Relaxed structures from a DFT study of atomic H adsorbed on α-cristobalite SiO2(101) with 4.9 Si-CH3 per nm²

They can include metastable forms and reference structures, such as a clean host or a free molecule. Learned potentials proposed many of the starting structures, and made any amorphous part.

A slab (C8H33O56Si32, net moment 1 μB), relaxed in r2SCAN+rVV10 with the first 40 atoms held:
129
Lattice="12.8567 0 0 -2.0524 12.6918 0 0 0 26" pbc="T T F"
H 7.08 2.814 5
H 3.353 5.987 5
H -0.375 9.16 5
H 8.755 12.333 5
H 1.73 0.184 5.474
H 10.859 3.357 5.474
H 7.132 6.53 5.474
H 3.405 9.703 5.474
O 5.86 1.102 6.332
O 2.133 4.275 6.332
O 11.262 7.448 6.332
O 7.535 10.621 6.332
Si 6.589 2.542 6.355
Si 2.862 5.715 6.355
Si -0.866 8.888 6.355
Si 8.264 12.061 6.355
Si 2.254 0.294 6.843
O 9.267 0.518 6.773
Si 11.383 3.467 6.843
O 5.539 3.691 6.773
Si 7.656 6.64 6.843
O 1.812 6.864 6.773
Si 3.929 9.813 6.843
O 10.941 10.037 6.773
O 0 2.816 6.898
O 9.129 5.989 6.898
O 5.402 9.162 6.898
O 1.675 12.335 6.898
Si 5.232 0.017 7.345
O 2.383 1.84 7.29
Si 1.505 3.19 7.345
O 11.512 5.013 7.29
Si 10.634 6.363 7.345
O 7.785 8.186 7.29
Si 6.907 9.536 7.345
O 4.058 11.358 7.29
O 7.806 2.577 7.414
O 4.078 5.75 7.414
O 0.351 8.923 7.414
O 9.48 12.096 7.414
Si 9.103 1.72 7.841
Si 5.375 4.893 7.841
Si 1.648 8.066 7.841
Si 10.778 11.239 7.841
O 10.408 2.673 7.865
O 6.68 5.846 7.865
O 2.953 9.018 7.865
O -0.774 12.191 7.865
O 5.276 0.632 8.842
O 1.548 3.805 8.842
O 10.677 6.978 8.842
O 6.95 10.152 8.842
O 8.893 1.122 9.321
O 5.164 4.294 9.321
O 1.436 7.466 9.321
O 10.566 10.64 9.321
Si 4.742 0.358 10.34
Si 1.017 3.532 10.34
Si 10.146 6.705 10.341
Si 6.418 9.877 10.34
O 0.264 2.105 10.362
O 9.394 5.278 10.364
O 5.668 8.449 10.36
O 1.935 11.624 10.361
O 11.007 0.59 10.824
Si 9.544 1.271 10.79
O 3.709 1.522 10.768
O 7.279 3.761 10.819
Si 5.815 4.442 10.79
O -0.017 4.695 10.769
O 3.552 6.934 10.819
Si 2.089 7.616 10.789
O 9.113 7.869 10.769
O -0.177 10.106 10.821
Si -1.639 10.789 10.79
O 5.382 11.037 10.769
O 9.695 2.821 11.23
O 5.969 5.993 11.226
O 2.242 9.167 11.223
O -1.484 12.34 11.225
Si 12.497 0.978 11.347
Si 8.767 4.152 11.348
Si 5.041 7.323 11.345
Si 1.312 10.496 11.345
O 5.954 0.387 11.414
O 2.229 3.563 11.414
O 11.359 6.738 11.413
O 7.63 9.909 11.413
O 8.572 0.517 11.834
O 4.847 3.692 11.839
O 1.12 6.866 11.839
O 10.247 10.041 11.84
Si 3.548 2.72 11.855
Si -0.179 5.894 11.855
Si 8.95 9.067 11.855
Si 5.22 12.236 11.854
C 12.418 1.551 13.099
C 8.681 4.729 13.097
C 4.959 7.898 13.096
C 1.232 11.067 13.098
H 11.602 2.268 13.212
H 7.858 5.438 13.209
H 4.126 8.594 13.214
H 0.405 11.77 13.216
H 0.48 2.037 13.428
H 9.595 5.224 13.425
H 5.868 8.409 13.416
H 2.144 11.568 13.421
C 3.382 2.085 13.575
C -0.349 5.261 13.575
C 8.782 8.434 13.576
C 5.058 11.609 13.578
H 2.583 1.351 13.674
H 11.7 4.535 13.675
H 7.975 7.709 13.677
H 4.259 10.875 13.682
H 12.217 0.709 13.765
H 8.491 3.886 13.766
H 4.788 7.052 13.766
H 1.05 10.221 13.764
H 4.316 1.608 13.88
H 0.579 4.773 13.88
H 9.711 7.947 13.879
H 5.992 11.133 13.884
H 9.283 1.578 14.225
H 3.183 2.904 14.27
H -0.539 6.082 14.27
H 8.593 9.255 14.271
H 4.861 12.432 14.269

A slab (C8H33O56Si32, net moment 1 μB), relaxed in r2SCAN+rVV10 with the first 40 atoms held:
129
Lattice="12.8567 0 0 -2.0524 12.6918 0 0 0 26" pbc="T T F"
H 7.08 2.814 5
H 3.353 5.987 5
H -0.375 9.16 5
H 8.755 12.333 5
H 1.73 0.184 5.474
H 10.859 3.357 5.474
H 7.132 6.53 5.474
H 3.405 9.703 5.474
O 5.86 1.102 6.332
O 2.133 4.275 6.332
O 11.262 7.448 6.332
O 7.535 10.621 6.332
Si 6.589 2.542 6.355
Si 2.862 5.715 6.355
Si -0.866 8.888 6.355
Si 8.264 12.061 6.355
Si 2.254 0.294 6.843
O 9.267 0.518 6.773
Si 11.383 3.467 6.843
O 5.539 3.691 6.773
Si 7.656 6.64 6.843
O 1.812 6.864 6.773
Si 3.929 9.813 6.843
O 10.941 10.037 6.773
O 0 2.816 6.898
O 9.129 5.989 6.898
O 5.402 9.162 6.898
O 1.675 12.335 6.898
Si 5.232 0.017 7.345
O 2.383 1.84 7.29
Si 1.505 3.19 7.345
O 11.512 5.013 7.29
Si 10.634 6.363 7.345
O 7.785 8.186 7.29
Si 6.907 9.536 7.345
O 4.058 11.358 7.29
O 7.806 2.577 7.414
O 4.078 5.75 7.414
O 0.351 8.923 7.414
O 9.48 12.096 7.414
Si 9.103 1.72 7.841
Si 5.375 4.893 7.841
Si 1.648 8.066 7.841
Si 10.778 11.239 7.841
O 10.408 2.673 7.865
O 6.68 5.846 7.865
O 2.953 9.018 7.865
O -0.774 12.191 7.865
O 5.276 0.632 8.842
O 1.548 3.807 8.841
O 10.677 6.979 8.841
O 6.949 10.152 8.842
O 8.895 1.12 9.322
O 5.164 4.294 9.321
O 1.436 7.467 9.321
O 10.565 10.642 9.322
Si 4.741 0.361 10.34
Si 1.014 3.533 10.339
Si 10.144 6.707 10.34
Si 6.416 9.88 10.34
O 0.26 2.106 10.357
O 9.389 5.281 10.363
O 5.661 8.454 10.363
O 1.935 11.627 10.363
O 11.005 0.591 10.834
Si 9.542 1.274 10.793
O 3.709 1.526 10.764
O 7.276 3.763 10.823
Si 5.814 4.445 10.79
O -0.019 4.697 10.767
O 3.549 6.935 10.821
Si 2.087 7.617 10.79
O 9.111 7.872 10.766
O -0.178 10.109 10.821
Si -1.641 10.791 10.791
O 5.385 11.046 10.767
O 9.696 2.826 11.225
O 5.968 5.997 11.224
O 2.241 9.169 11.223
O -1.487 12.342 11.228
Si 12.497 0.982 11.35
Si 8.765 4.154 11.347
Si 5.038 7.325 11.346
Si 1.311 10.498 11.346
O 5.952 0.391 11.415
O 2.225 3.563 11.414
O 11.356 6.738 11.413
O 7.629 9.908 11.413
O 8.567 0.528 11.84
O 4.842 3.697 11.839
O 1.116 6.868 11.839
O 10.247 10.04 11.839
Si 3.546 2.722 11.853
Si -0.181 5.894 11.854
Si 8.949 9.067 11.855
Si 5.22 12.242 11.855
C 12.435 1.568 13.099
C 8.684 4.724 13.1
C 4.957 7.897 13.098
C 1.229 11.067 13.099
H 11.578 2.231 13.233
H 7.854 5.422 13.22
H 4.137 8.608 13.213
H 0.399 11.767 13.218
H 0.474 2.118 13.389
H 9.595 5.229 13.422
H 5.873 8.389 13.426
H 2.14 11.573 13.423
H 8.411 11.789 13.438
C 3.379 2.085 13.573
C -0.351 5.261 13.574
C 8.781 8.429 13.574
C 5.054 11.607 13.575
H 2.575 1.356 13.671
H 11.708 4.526 13.67
H 7.983 7.693 13.669
H 4.243 10.886 13.679
H 12.314 0.724 13.782
H 8.508 3.876 13.766
H 4.764 7.053 13.764
H 1.052 10.22 13.766
H 4.31 1.601 13.876
H 0.583 4.786 13.884
H 9.715 7.953 13.88
H 5.982 11.113 13.874
H 3.186 2.903 14.269
H -0.554 6.081 14.267
H 8.579 9.247 14.269
H 4.875 12.428 14.273

A slab (C8H33O56Si32, net moment 1 μB), relaxed in r2SCAN+rVV10 with the first 40 atoms held:
129
Lattice="12.8567 0 0 -2.0524 12.6918 0 0 0 26" pbc="T T F"
H 7.08 2.814 5
H 3.353 5.987 5
H -0.375 9.16 5
H 8.755 12.333 5
H 1.73 0.184 5.474
H 10.859 3.357 5.474
H 7.132 6.53 5.474
H 3.405 9.703 5.474
O 5.86 1.102 6.332
O 2.133 4.275 6.332
O 11.262 7.448 6.332
O 7.535 10.621 6.332
Si 6.589 2.542 6.355
Si 2.862 5.715 6.355
Si -0.866 8.888 6.355
Si 8.264 12.061 6.355
Si 2.254 0.294 6.843
O 9.267 0.518 6.773
Si 11.383 3.467 6.843
O 5.539 3.691 6.773
Si 7.656 6.64 6.843
O 1.812 6.864 6.773
Si 3.929 9.813 6.843
O 10.941 10.037 6.773
O 0 2.816 6.898
O 9.129 5.989 6.898
O 5.402 9.162 6.898
O 1.675 12.335 6.898
Si 5.232 0.017 7.345
O 2.383 1.84 7.29
Si 1.505 3.19 7.345
O 11.512 5.013 7.29
Si 10.634 6.363 7.345
O 7.785 8.186 7.29
Si 6.907 9.536 7.345
O 4.058 11.358 7.29
O 7.806 2.577 7.414
O 4.078 5.75 7.414
O 0.351 8.923 7.414
O 9.48 12.096 7.414
Si 9.103 1.719 7.843
Si 5.375 4.893 7.84
Si 1.65 8.066 7.842
Si 10.777 11.238 7.843
O 10.408 2.672 7.865
O 6.68 5.846 7.866
O 2.954 9.019 7.864
O -0.774 12.19 7.865
O 5.272 0.631 8.843
O 1.542 3.799 8.845
O 10.667 6.979 8.843
O 6.964 10.171 8.827
O 8.887 1.125 9.325
O 5.157 4.298 9.321
O 1.457 7.47 9.327
O 10.56 10.639 9.324
Si 4.726 0.365 10.339
Si 1.006 3.536 10.344
Si 10.129 6.707 10.341
O 5.669 8.463 10.312
Si 6.415 9.902 10.316
O 0.251 2.11 10.379
O 9.385 5.276 10.362
O 1.907 11.638 10.36
O 5.369 11.06 10.714
O 10.989 0.591 10.838
Si 9.524 1.269 10.802
O 3.701 1.538 10.759
O 7.27 3.761 10.822
Si 5.808 4.441 10.79
O -0.024 4.707 10.76
Si 2.079 7.639 10.807
O 9.089 7.866 10.769
O -0.193 10.108 10.836
Si -1.658 10.786 10.799
O 3.549 6.96 10.873
O 9.679 2.819 11.242
O 5.971 6.001 11.214
O 2.23 9.189 11.232
O -1.508 12.337 11.235
Si 5.064 7.346 11.325
O 5.932 0.383 11.421
Si 12.479 0.979 11.36
O 2.219 3.575 11.417
Si 8.757 4.154 11.352
O 11.341 6.74 11.415
O 7.62 9.936 11.39
Si 1.294 10.513 11.355
O 8.546 0.515 11.842
O 4.837 3.699 11.839
O 1.099 6.882 11.838
O 10.23 10.027 11.844
Si 5.201 12.223 11.839
Si 3.537 2.727 11.856
Si -0.194 5.9 11.852
Si 8.918 9.07 11.851
C 12.402 1.548 13.113
C 8.67 4.74 13.098
C 1.219 11.087 13.105
H 11.575 2.25 13.234
H 7.901 5.51 13.19
H 0.401 11.8 13.225
H 0.458 2.05 13.436
H 9.611 5.167 13.445
H 2.992 5.607 13.409
H 2.14 11.574 13.429
H 4.287 10.691 13.527
C 5.032 11.488 13.518
C 3.37 2.087 13.573
C -0.352 5.257 13.569
H 7.733 7.884 13.643
C 8.662 8.453 13.564
H 2.568 1.357 13.668
H 11.7 4.528 13.668
H 12.223 0.701 13.779
H 8.402 3.915 13.761
H 1.028 10.242 13.77
H 5.988 11.053 13.819
H 4.302 1.604 13.876
H 0.58 4.77 13.864
H 9.486 7.81 13.879
H 3.176 2.907 14.267
H 4.525 5.442 14.292
C 3.521 5.86 14.326
H -0.538 6.073 14.271
H 8.602 9.291 14.261
H 4.751 12.233 14.265
H 3.579 6.944 14.416
H 2.986 5.457 15.186

A slab (C8H33O56Si32, net moment 1 μB), relaxed in r2SCAN+rVV10 with the first 40 atoms held:
129
Lattice="12.8567 0 0 -2.0524 12.6918 0 0 0 26" pbc="T T F"
H 7.08 2.814 5
H 3.353 5.987 5
H -0.375 9.16 5
H 8.755 12.333 5
H 1.73 0.184 5.474
H 10.859 3.357 5.474
H 7.132 6.53 5.474
H 3.405 9.703 5.474
O 5.86 1.102 6.332
O 2.133 4.275 6.332
O 11.262 7.448 6.332
O 7.535 10.621 6.332
Si 6.589 2.542 6.355
Si 2.862 5.715 6.355
Si -0.866 8.888 6.355
Si 8.264 12.061 6.355
Si 2.254 0.294 6.843
O 9.267 0.518 6.773
Si 11.383 3.467 6.843
O 5.539 3.691 6.773
Si 7.656 6.64 6.843
O 1.812 6.864 6.773
Si 3.929 9.813 6.843
O 10.941 10.037 6.773
O 0 2.816 6.898
O 9.129 5.989 6.898
O 5.402 9.162 6.898
O 1.675 12.335 6.898
Si 5.232 0.017 7.345
O 2.383 1.84 7.29
Si 1.505 3.19 7.345
O 11.512 5.013 7.29
Si 10.634 6.363 7.345
O 7.785 8.186 7.29
Si 6.907 9.536 7.345
O 4.058 11.358 7.29
O 7.806 2.577 7.414
O 4.078 5.75 7.414
O 0.351 8.923 7.414
O 9.48 12.096 7.414
Si 9.103 1.72 7.841
Si 5.376 4.893 7.84
Si 1.648 8.066 7.841
Si 10.777 11.239 7.841
O 10.408 2.672 7.865
O 6.681 5.846 7.865
O 2.954 9.018 7.865
O -0.774 12.191 7.865
O 5.275 0.633 8.842
O 1.548 3.804 8.842
O 10.678 6.979 8.842
O 6.95 10.151 8.842
O 8.891 1.12 9.321
O 5.166 4.295 9.321
O 1.437 7.466 9.321
O 10.566 10.639 9.322
Si 4.743 0.357 10.34
Si 1.016 3.531 10.34
Si 10.147 6.705 10.34
Si 6.419 9.878 10.341
O 0.263 2.105 10.364
O 9.395 5.278 10.362
O 5.668 8.45 10.365
O 1.941 11.621 10.36
O 11.006 0.587 10.82
Si 9.543 1.27 10.79
O 3.706 1.517 10.771
O 7.281 3.763 10.822
Si 5.817 4.444 10.79
O -0.017 4.695 10.768
O 3.552 6.934 10.82
Si 2.089 7.615 10.79
O 9.112 7.868 10.769
O -0.175 10.107 10.819
Si -1.639 10.788 10.79
O 5.386 11.041 10.769
O 9.698 2.821 11.224
O 5.968 5.994 11.23
O 2.243 9.166 11.227
O -1.485 12.34 11.225
Si 12.494 0.976 11.347
Si 8.771 4.151 11.346
Si 5.04 7.324 11.349
Si 1.314 10.495 11.345
O 5.956 0.39 11.413
O 2.228 3.562 11.414
O 11.359 6.736 11.414
O 7.633 9.911 11.412
O 8.573 0.522 11.839
O 4.847 3.688 11.834
O 1.12 6.865 11.839
O 10.25 10.038 11.84
Si 3.546 2.717 11.854
Si -0.179 5.893 11.855
Si 8.95 9.066 11.855
Si 5.223 12.24 11.855
C 12.412 1.547 13.099
C 8.692 4.723 13.098
C 4.956 7.899 13.1
C 1.231 11.071 13.096
H 11.58 2.244 13.218
H 7.878 5.442 13.211
H 4.108 8.577 13.223
H 0.421 11.795 13.205
H 0.465 2.055 13.421
H 9.612 5.207 13.427
H 5.856 8.429 13.415
H 2.153 11.549 13.428
C 3.383 2.092 13.579
C -0.345 5.258 13.575
C 8.778 8.432 13.575
C 5.055 11.606 13.575
H 2.574 1.372 13.688
H 11.715 4.521 13.673
H 7.965 7.713 13.674
H 4.267 10.86 13.669
H 12.238 0.7 13.766
H 8.49 3.881 13.764
H 4.807 7.049 13.771
H 1.021 10.23 13.761
H 4.312 1.602 13.879
H 0.59 4.782 13.88
H 9.703 7.936 13.877
H 5.994 11.143 13.888
H 5.557 4.747 14.226
H 3.203 2.919 14.27
H -0.546 6.076 14.27
H 8.596 9.254 14.271
H 4.839 12.423 14.268

A slab (C8H33O56Si32, net moment 1 μB), relaxed in r2SCAN+rVV10 with the first 40 atoms held:
129
Lattice="12.8567 0 0 -2.0524 12.6918 0 0 0 26" pbc="T T F"
H 7.08 2.814 5
H 3.353 5.987 5
H -0.375 9.16 5
H 8.755 12.333 5
H 1.73 0.184 5.474
H 10.859 3.357 5.474
H 7.132 6.53 5.474
H 3.405 9.703 5.474
O 5.86 1.102 6.332
O 2.133 4.275 6.332
O 11.262 7.448 6.332
O 7.535 10.621 6.332
Si 6.589 2.542 6.355
Si 2.862 5.715 6.355
Si -0.866 8.888 6.355
Si 8.264 12.061 6.355
Si 2.254 0.294 6.843
O 9.267 0.518 6.773
Si 11.383 3.467 6.843
O 5.539 3.691 6.773
Si 7.656 6.64 6.843
O 1.812 6.864 6.773
Si 3.929 9.813 6.843
O 10.941 10.037 6.773
O 0 2.816 6.898
O 9.129 5.989 6.898
O 5.402 9.162 6.898
O 1.675 12.335 6.898
Si 5.232 0.017 7.345
O 2.383 1.84 7.29
Si 1.505 3.19 7.345
O 11.512 5.013 7.29
Si 10.634 6.363 7.345
O 7.785 8.186 7.29
Si 6.907 9.536 7.345
O 4.058 11.358 7.29
O 7.806 2.577 7.414
O 4.078 5.75 7.414
O 0.351 8.923 7.414
O 9.48 12.096 7.414
Si 9.103 1.72 7.841
Si 5.375 4.893 7.841
Si 1.648 8.066 7.841
Si 10.778 11.239 7.841
O 10.408 2.672 7.865
O 6.68 5.846 7.865
O 2.954 9.018 7.865
O -0.774 12.191 7.865
O 5.276 0.632 8.842
O 1.548 3.807 8.841
O 10.677 6.979 8.841
O 6.95 10.152 8.842
O 8.891 1.119 9.321
O 5.164 4.293 9.321
O 1.436 7.466 9.321
O 10.568 10.642 9.322
Si 4.748 0.356 10.341
Si 1.019 3.528 10.34
Si 10.147 6.701 10.34
Si 6.42 9.875 10.34
O 0.273 2.097 10.357
O 9.398 5.272 10.359
O 5.67 8.447 10.36
O 1.946 11.62 10.364
O 11.009 0.588 10.814
Si 9.545 1.267 10.788
O 3.712 1.517 10.771
O 7.281 3.759 10.818
Si 5.817 4.44 10.79
O -0.019 4.685 10.775
O 3.554 6.932 10.816
Si 2.09 7.612 10.788
O 9.11 7.859 10.772
O -0.172 10.108 10.819
Si -1.636 10.787 10.79
O 5.385 11.036 10.772
O 9.697 2.818 11.226
O 5.971 5.991 11.227
O 2.243 9.162 11.227
O -1.487 12.336 11.236
Si 12.496 0.977 11.345
Si 8.769 4.148 11.344
Si 5.042 7.321 11.344
Si 1.317 10.494 11.347
O 5.962 0.39 11.413
O 2.233 3.561 11.412
O 11.362 6.733 11.411
O 7.634 9.906 11.412
O 8.579 0.514 11.838
O 4.849 3.689 11.839
O 1.123 6.858 11.836
O 10.252 10.029 11.834
Si 3.55 2.717 11.855
Si -0.178 5.889 11.856
Si 8.95 9.06 11.855
Si 5.226 12.236 11.856
C 12.406 1.565 13.091
C 8.687 4.723 13.096
C 4.957 7.896 13.095
C 1.236 11.066 13.099
H 11.605 2.301 13.186
H 7.845 5.406 13.218
H 4.142 8.615 13.203
H 0.412 11.774 13.214
H 0.475 2.032 13.429
H 9.59 5.248 13.41
H 5.876 8.38 13.426
H 2.15 11.562 13.426
C 3.381 2.085 13.576
C -0.346 5.266 13.58
C 8.785 8.434 13.579
C 5.059 11.607 13.578
H 2.58 1.352 13.674
H 11.692 4.556 13.691
H 7.99 7.696 13.68
H 4.253 10.882 13.681
H 12.178 0.732 13.76
H 8.532 3.875 13.767
H 4.752 7.055 13.761
H 1.045 10.222 13.765
H 4.313 1.605 13.883
H 0.576 4.765 13.88
H 9.721 7.964 13.888
H 5.989 11.121 13.881
H 10.94 11.117 14.22
H 3.183 2.905 14.27
H -0.516 6.095 14.271
H 8.581 9.256 14.268
H 4.871 12.43 14.271

A slab (C8H33O56Si32, net moment 1 μB), relaxed in r2SCAN+rVV10 with the first 40 atoms held:
129
Lattice="12.8567 0 0 -2.0524 12.6918 0 0 0 26" pbc="T T F"
H 7.08 2.814 5
H 3.353 5.987 5
H -0.375 9.16 5
H 8.755 12.333 5
H 1.73 0.184 5.474
H 10.859 3.357 5.474
H 7.132 6.53 5.474
H 3.405 9.703 5.474
O 5.86 1.102 6.332
O 2.133 4.275 6.332
O 11.262 7.448 6.332
O 7.535 10.621 6.332
Si 6.589 2.542 6.355
Si 2.862 5.715 6.355
Si -0.866 8.888 6.355
Si 8.264 12.061 6.355
Si 2.254 0.294 6.843
O 9.267 0.518 6.773
Si 11.383 3.467 6.843
O 5.539 3.691 6.773
Si 7.656 6.64 6.843
O 1.812 6.864 6.773
Si 3.929 9.813 6.843
O 10.941 10.037 6.773
O 0 2.816 6.898
O 9.129 5.989 6.898
O 5.402 9.162 6.898
O 1.675 12.335 6.898
Si 5.232 0.017 7.345
O 2.383 1.84 7.29
Si 1.505 3.19 7.345
O 11.512 5.013 7.29
Si 10.634 6.363 7.345
O 7.785 8.186 7.29
Si 6.907 9.536 7.345
O 4.058 11.358 7.29
O 7.806 2.577 7.414
O 4.078 5.75 7.414
O 0.351 8.923 7.414
O 9.48 12.096 7.414
Si 9.103 1.72 7.841
Si 5.375 4.893 7.841
Si 1.648 8.066 7.841
Si 10.778 11.239 7.841
O 10.408 2.672 7.865
O 6.68 5.846 7.865
O 2.954 9.018 7.865
O -0.774 12.192 7.865
O 5.276 0.633 8.841
O 1.548 3.805 8.842
O 10.677 6.979 8.841
O 6.951 10.152 8.842
O 8.891 1.12 9.321
O 5.163 4.293 9.321
O 1.435 7.469 9.322
O 10.57 10.639 9.322
Si 4.742 0.358 10.339
Si 1.016 3.532 10.34
Si 10.146 6.706 10.34
Si 6.418 9.878 10.339
O 0.263 2.106 10.363
O 9.393 5.279 10.364
O 5.667 8.451 10.362
O 1.937 11.622 10.356
O 11.005 0.588 10.821
Si 9.542 1.27 10.79
O 3.709 1.521 10.768
O 7.279 3.761 10.819
Si 5.815 4.442 10.789
O -0.018 4.695 10.766
O 3.552 6.936 10.817
Si 2.088 7.616 10.79
O 9.114 7.87 10.769
O -0.176 10.109 10.832
Si -1.639 10.791 10.792
O 5.384 11.041 10.766
O 9.696 2.821 11.225
O 5.969 5.994 11.224
O 2.241 9.167 11.229
O -1.485 12.342 11.227
Si 12.494 0.979 11.347
Si 8.767 4.151 11.346
Si 5.04 7.323 11.345
Si 1.316 10.499 11.348
O 5.954 0.388 11.413
O 2.229 3.564 11.412
O 11.36 6.736 11.412
O 7.63 9.91 11.414
O 8.572 0.521 11.838
O 4.846 3.692 11.838
O 1.122 6.862 11.838
O 10.245 10.043 11.84
Si 3.547 2.72 11.854
Si -0.179 5.891 11.854
Si 8.948 9.067 11.855
Si 5.222 12.238 11.854
C 12.411 1.55 13.1
C 8.685 4.722 13.098
C 4.957 7.895 13.097
C 1.255 11.087 13.097
H 11.586 2.255 13.217
H 7.86 5.428 13.214
H 4.131 8.599 13.213
H 0.396 11.748 13.233
H 0.468 2.048 13.426
H 9.598 5.22 13.425
H 5.87 8.394 13.423
H -0.714 8.613 13.442
H 2.15 11.641 13.385
C 3.378 2.088 13.575
C -0.346 5.253 13.573
C 8.78 8.433 13.576
C 5.055 11.603 13.573
H 2.58 1.351 13.671
H 11.707 4.523 13.669
H 7.976 7.705 13.675
H 4.249 10.876 13.673
H 12.225 0.703 13.765
H 8.498 3.876 13.764
H 4.773 7.049 13.763
H 1.139 10.243 13.781
H 4.311 1.614 13.885
H 0.585 4.768 13.875
H 9.712 7.948 13.879
H 5.985 11.116 13.875
H 3.173 2.908 14.267
H -0.54 6.071 14.271
H 8.59 9.253 14.271
H 4.866 12.422 14.27

A slab (C8H33O56Si32, net moment 1 μB), relaxed in r2SCAN+rVV10 with the first 40 atoms held:
129
Lattice="12.8567 0 0 -2.0524 12.6918 0 0 0 26" pbc="T T F"
H 7.08 2.81 5
H 3.35 5.99 5
H -0.38 9.16 5
H 8.76 12.33 5
H 1.73 0.18 5.47
H 10.86 3.36 5.47
H 7.13 6.53 5.47
H 3.4 9.7 5.47
O 5.86 1.1 6.33
O 2.13 4.28 6.33
O 11.26 7.45 6.33
O 7.54 10.62 6.33
Si 6.59 2.54 6.36
Si 2.86 5.72 6.36
Si -0.87 8.89 6.36
Si 8.26 12.06 6.36
Si 2.25 0.29 6.84
O 9.27 0.52 6.77
Si 11.38 3.47 6.84
O 5.54 3.69 6.77
Si 7.66 6.64 6.84
O 1.81 6.86 6.77
Si 3.93 9.81 6.84
O 10.94 10.04 6.77
O 0 2.82 6.9
O 9.13 5.99 6.9
O 5.4 9.16 6.9
O 1.68 12.34 6.9
Si 5.23 0.02 7.34
O 2.38 1.84 7.29
Si 1.5 3.19 7.34
O 11.51 5.01 7.29
Si 10.63 6.36 7.34
O 7.78 8.19 7.29
Si 6.91 9.54 7.34
O 4.06 11.36 7.29
O 7.81 2.58 7.41
O 4.08 5.75 7.41
O 0.35 8.92 7.41
O 9.48 12.1 7.41
Si 9.104 1.72 7.84
Si 5.377 4.893 7.837
Si 1.647 8.064 7.837
Si 10.774 11.24 7.84
O 10.409 2.673 7.863
O 6.684 5.844 7.86
O 2.952 9.016 7.861
O -0.774 12.188 7.864
O 5.277 0.637 8.838
O 1.547 3.807 8.838
O 10.676 6.976 8.837
O 6.953 10.159 8.836
O 8.892 1.119 9.319
O 5.165 4.295 9.318
O 1.437 7.465 9.317
O 10.561 10.64 9.32
Si 4.746 0.36 10.335
Si 1.017 3.53 10.336
Si 10.147 6.703 10.337
Si 6.423 9.88 10.334
O 0.267 2.102 10.357
O 9.394 5.277 10.36
O 5.674 8.45 10.353
O 1.942 11.623 10.355
O 11.007 0.588 10.816
Si 9.544 1.269 10.787
O 3.711 1.521 10.767
O 7.28 3.76 10.817
Si 5.817 4.443 10.786
O -0.02 4.689 10.768
O 3.556 6.939 10.812
Si 2.091 7.616 10.784
O 9.114 7.867 10.765
O -0.175 10.109 10.81
Si -1.639 10.788 10.787
O 5.386 11.038 10.767
O 9.697 2.82 11.222
O 5.972 5.994 11.221
O 2.24 9.167 11.222
O -1.485 12.339 11.224
Si 12.496 0.977 11.342
Si 8.768 4.149 11.343
Si 5.046 7.326 11.338
Si 1.313 10.498 11.339
O 5.958 0.39 11.409
O 2.23 3.563 11.409
O 11.361 6.735 11.409
O 7.636 9.911 11.407
O 8.575 0.518 11.836
O 4.847 3.694 11.835
O 1.123 6.86 11.83
O 10.252 10.036 11.837
Si 3.549 2.72 11.851
Si -0.178 5.89 11.851
Si 8.952 9.065 11.851
Si 5.224 12.238 11.852
C 12.412 1.554 13.092
C 8.686 4.721 13.096
C 4.963 7.904 13.088
C 1.227 11.074 13.09
H 11.592 2.266 13.203
H 7.863 5.428 13.211
H 4.153 8.629 13.194
H 0.402 11.78 13.203
H 0.472 2.047 13.419
H 9.601 5.217 13.421
H 5.885 8.382 13.421
H 2.14 11.572 13.417
C 3.381 2.089 13.573
C -0.341 5.267 13.576
C 8.783 8.432 13.572
C 5.055 11.608 13.574
H 2.577 1.36 13.673
H 11.712 4.539 13.684
H 7.981 7.701 13.671
H 4.247 10.884 13.677
H 12.218 0.712 13.761
H 8.499 3.876 13.762
H 4.75 7.065 13.755
H 1.041 10.228 13.757
H 4.312 1.605 13.878
H 0.591 4.785 13.879
H 9.715 7.951 13.877
H 5.983 11.12 13.878
H 1.838 7.93 14.215
H 3.188 2.91 14.266
H -0.529 6.092 14.266
H 8.588 9.252 14.266
H 4.868 12.431 14.267
